Relaxed crystal structures

Li2BaSnTe4 (I-42m), relaxed in r2SCAN:
{"group": "I-42m", "cell": {"a": 7.768, "c": 9.04}, "sites": [["Li", "4d", 0, 0.5, 0.25], ["Ba", "2a", 0, 0, 0], ["Sn", "2b", 0, 0, 0.5], ["Te", "8i", 0.2055, 0.2055, 0.325]]}
